Relaxed structures from a DFT study of the asymmetric 8.2° tilt grain boundary about [0001], (1 -2 1 0)/(3 -8 5 0) in hcp Ru

They can include metastable forms and reference structures, such as a clean host or a free molecule. Learned potentials proposed many of the starting structures, and made any amorphous part.

A form of the boundary (Ru296), relaxed in r2SCAN:
296
Lattice="4.2623 0 -0.0014 0 18.8316 -0.0072 0.0216 1.5714 50.1114" pbc="T T T"
Ru 1.065 1.573 0.042
Ru 3.197 7.843 0.028
Ru 3.197 3.138 0.072
Ru 1.065 6.275 0.063
Ru 3.197 10.189 1.326
Ru 1.065 13.341 1.28
Ru 3.197 14.91 1.275
Ru 1.065 18.059 1.319
Ru 3.197 0.795 1.387
Ru 1.065 3.924 1.427
Ru 3.197 5.486 1.418
Ru 1.065 8.623 1.373
Ru 3.197 12.543 2.624
Ru 1.065 15.71 2.616
Ru 3.197 7.828 2.731
Ru 1.065 10.973 2.665
Ru 3.197 17.279 2.653
Ru 1.065 1.589 2.753
Ru 3.198 3.147 2.782
Ru 1.065 6.263 2.773
Ru 3.197 14.911 3.94
Ru 3.197 10.171 4.018
Ru 1.065 13.339 3.953
Ru 1.065 18.082 4.012
Ru 3.197 0.821 4.115
Ru 3.197 5.481 4.144
Ru 1.066 8.605 4.077
Ru 1.065 3.921 4.154
Ru 3.198 12.524 5.287
Ru 1.065 15.721 5.267
Ru 3.198 17.298 5.323
Ru 3.197 7.815 5.446
Ru 1.065 10.956 5.351
Ru 1.065 1.607 5.513
Ru 3.197 3.158 5.53
Ru 1.065 6.256 5.505
Ru 1.065 13.331 6.601
Ru 3.197 14.907 6.572
Ru 3.197 10.16 6.706
Ru 1.066 18.103 6.71
Ru 1.066 8.592 6.791
Ru 3.197 0.856 6.906
Ru 1.066 3.932 6.909
Ru 3.197 5.483 6.895
Ru 3.197 12.523 7.941
Ru 1.066 15.716 7.876
Ru 3.197 17.256 7.909
Ru 1.065 10.958 8.022
Ru 3.197 7.814 8.176
Ru 1.065 1.656 8.321
Ru 3.197 3.178 8.325
Ru 1.065 6.244 8.272
Ru 1.066 13.359 9.233
Ru 3.197 14.9 9.159
Ru 1.067 18.114 9.35
Ru 3.197 10.199 9.392
Ru 1.066 8.639 9.498
Ru 3.198 0.885 9.731
Ru 3.198 5.506 9.7
Ru 1.066 3.9 9.795
Ru 1.065 15.685 10.439
Ru 3.197 17.244 10.471
Ru 3.197 12.578 10.586
Ru 1.066 11.036 10.687
Ru 3.197 7.928 10.904
Ru 1.066 6.363 11.018
Ru 3.197 3.144 11.244
Ru 1.066 1.571 11.362
Ru 3.197 14.907 11.748
Ru 1.066 13.414 11.858
Ru 3.197 10.36 12.089
Ru 1.066 8.806 12.207
Ru 3.198 5.691 12.441
Ru 1.066 4.093 12.574
Ru 3.197 17.418 12.667
Ru 1.066 15.88 12.925
Ru 3.199 1.13 13.071
Ru 3.197 12.789 13.243
Ru 1.066 11.252 13.37
Ru 3.198 8.164 13.631
Ru 1.066 18.432 13.664
Ru 1.066 6.605 13.762
Ru 3.197 3.587 14.142
Ru 3.197 15.299 14.309
Ru 1.066 2.085 14.365
Ru 1.067 13.767 14.465
Ru 3.198 10.641 14.783
Ru 1.067 9.095 14.915
Ru 3.198 6.046 15.242
Ru 3.198 17.803 15.208
Ru 1.066 4.519 15.45
Ru 1.067 16.286 15.464
Ru 3.198 1.504 15.88
Ru 3.198 13.145 15.872
Ru 1.066 11.593 16.027
Ru 1.067 18.803 16.284
Ru 3.197 8.52 16.364
Ru 1.066 6.984 16.528
Ru 3.197 3.958 16.928
Ru 3.199 15.685 16.876
Ru 1.067 14.133 17.082
Ru 1.067 2.433 17.165
Ru 3.198 11.023 17.457
Ru 1.066 9.477 17.621
Ru 3.198 18.217 17.773
Ru 3.198 6.426 17.99
Ru 1.067 16.669 18.055
Ru 1.066 4.894 18.197
Ru 3.198 13.54 18.504
Ru 3.198 1.866 18.662
Ru 1.067 11.996 18.685
Ru 1.067 19.166 18.973
Ru 3.198 8.914 19.069
Ru 1.067 7.375 19.249
Ru 3.198 16.072 19.489
Ru 3.199 4.335 19.673
Ru 1.067 14.524 19.711
Ru 1.067 2.806 19.913
Ru 3.199 11.421 20.122
Ru 1.067 9.876 20.309
Ru 3.198 18.578 20.43
Ru 3.199 6.814 20.71
Ru 1.068 17.04 20.691
Ru 1.067 5.279 20.925
Ru 3.199 13.94 21.146
Ru 1.067 12.394 21.35
Ru 3.199 2.232 21.379
Ru 1.068 0.698 21.646
Ru 3.198 9.312 21.757
Ru 1.067 7.772 21.954
Ru 3.199 16.45 22.135
Ru 3.199 4.715 22.385
Ru 1.067 14.908 22.364
Ru 1.068 3.18 22.617
Ru 3.199 11.82 22.793
Ru 1.067 10.277 22.99
Ru 3.199 18.947 23.104
Ru 3.199 7.205 23.408
Ru 1.068 17.409 23.357
Ru 1.067 5.667 23.622
Ru 3.199 14.329 23.81
Ru 1.068 12.787 24.022
Ru 3.199 2.603 24.075
Ru 1.068 1.067 24.33
Ru 3.199 9.71 24.44
Ru 1.068 8.168 24.642
Ru 3.199 16.828 24.807
Ru 1.068 15.289 25.039
Ru 3.199 5.095 25.073
Ru 1.068 3.556 25.305
Ru 3.199 12.216 25.47
Ru 1.068 10.674 25.672
Ru 3.199 19.317 25.782
Ru 1.068 17.781 26.037
Ru 3.199 7.597 26.09
Ru 1.068 6.055 26.302
Ru 3.2 14.717 26.49
Ru 1.068 13.179 26.704
Ru 3.199 2.975 26.755
Ru 1.068 1.437 27.008
Ru 3.2 10.107 27.122
Ru 1.068 8.564 27.319
Ru 3.199 17.204 27.495
Ru 3.2 5.476 27.748
Ru 1.068 15.669 27.728
Ru 1.068 3.934 27.977
Ru 3.2 12.612 28.158
Ru 1.069 11.072 28.355
Ru 3.199 19.686 28.466
Ru 1.068 18.152 28.733
Ru 3.2 7.99 28.763
Ru 1.068 6.444 28.966
Ru 3.2 15.105 29.187
Ru 3.199 3.344 29.421
Ru 1.068 13.57 29.403
Ru 1.069 1.806 29.682
Ru 3.2 10.508 29.803
Ru 1.068 8.963 29.99
Ru 3.2 17.578 30.199
Ru 3.2 5.86 30.401
Ru 1.068 16.049 30.439
Ru 1.069 4.312 30.623
Ru 3.2 13.009 30.863
Ru 1.069 11.47 31.043
Ru 3.2 1.218 31.139
Ru 3.2 8.388 31.427
Ru 1.069 18.518 31.45
Ru 1.069 6.844 31.608
Ru 3.201 15.49 31.915
Ru 3.2 3.715 32.057
Ru 1.069 13.958 32.123
Ru 1.069 2.167 32.339
Ru 3.201 10.907 32.491
Ru 1.069 9.361 32.655
Ru 3.2 17.951 32.947
Ru 3.2 6.251 33.03
Ru 1.068 4.699 33.236
Ru 1.07 16.426 33.184
Ru 3.201 13.4 33.584
Ru 1.07 11.864 33.748
Ru 3.2 1.581 33.828
Ru 3.201 8.791 34.085
Ru 1.069 7.239 34.24
Ru 1.069 18.88 34.232
Ru 3.2 4.098 34.648
Ru 3.201 15.865 34.662
Ru 1.069 2.581 34.904
Ru 1.069 14.338 34.87
Ru 3.2 11.289 35.197
Ru 1.069 9.743 35.329
Ru 3.2 6.617 35.647
Ru 3.201 18.299 35.747
Ru 1.07 5.085 35.803
Ru 1.07 16.797 35.97
Ru 3.201 1.952 36.448
Ru 3.201 13.779 36.35
Ru 1.069 12.22 36.481
Ru 3.201 9.132 36.742
Ru 1.07 7.595 36.869
Ru 1.068 19.254 37.041
Ru 3.201 4.504 37.187
Ru 1.07 2.966 37.445
Ru 3.201 16.291 37.538
Ru 1.069 14.693 37.671
Ru 3.201 11.578 37.905
Ru 1.07 10.024 38.023
Ru 3.201 6.97 38.254
Ru 1.07 5.477 38.364
Ru 3.201 18.813 38.75
Ru 1.07 17.24 38.868
Ru 3.201 14.021 39.094
Ru 1.07 12.456 39.208
Ru 3.201 9.348 39.425
Ru 1.07 7.806 39.526
Ru 1.07 3.141 39.641
Ru 3.202 4.699 39.673
Ru 3.201 16.484 40.317
Ru 1.069 14.878 40.412
Ru 1.069 19.499 40.381
Ru 3.201 11.745 40.614
Ru 1.07 10.185 40.72
Ru 3.2 2.27 40.762
Ru 3.201 7.025 40.879
Ru 1.07 5.484 40.953
Ru 3.202 14.14 41.84
Ru 1.07 17.206 41.787
Ru 3.202 18.728 41.791
Ru 1.07 12.571 41.936
Ru 3.202 9.426 42.09
Ru 1.07 3.128 42.203
Ru 3.201 4.668 42.236
Ru 1.07 7.861 42.171
Ru 1.07 14.901 43.217
Ru 3.201 16.452 43.203
Ru 1.07 19.528 43.206
Ru 3.201 11.792 43.321
Ru 3.201 2.281 43.402
Ru 1.07 10.224 43.406
Ru 1.07 5.477 43.54
Ru 3.202 7.053 43.511
Ru 3.202 14.128 44.607
Ru 1.07 17.226 44.582
Ru 3.202 18.777 44.599
Ru 1.07 12.569 44.666
Ru 1.069 3.086 44.789
Ru 3.202 4.663 44.845
Ru 1.069 7.86 44.825
Ru 3.202 9.428 44.761
Ru 3.201 11.779 46.035
Ru 1.07 14.903 45.968
Ru 3.202 16.463 45.958
Ru 1.07 19.563 45.997
Ru 3.202 2.302 46.1
Ru 1.07 10.213 46.094
Ru 1.07 5.473 46.172
Ru 3.202 7.045 46.159
Ru 3.202 14.121 47.339
Ru 1.069 17.237 47.33
Ru 3.202 9.411 47.447
Ru 1.07 12.556 47.381
Ru 3.202 18.795 47.359
Ru 1.07 3.105 47.459
Ru 3.202 4.674 47.496
Ru 1.07 7.841 47.488
Ru 3.202 11.761 48.739
Ru 1.07 14.898 48.694
Ru 3.202 16.46 48.685
Ru 1.07 19.589 48.725
Ru 3.202 2.325 48.793
Ru 1.069 5.474 48.837
Ru 3.202 7.043 48.832
Ru 1.07 10.195 48.786
Ru 3.202 14.109 50.049
Ru 1.07 17.246 50.04
Ru 1.07 12.541 50.084
Ru 3.202 18.811 50.07
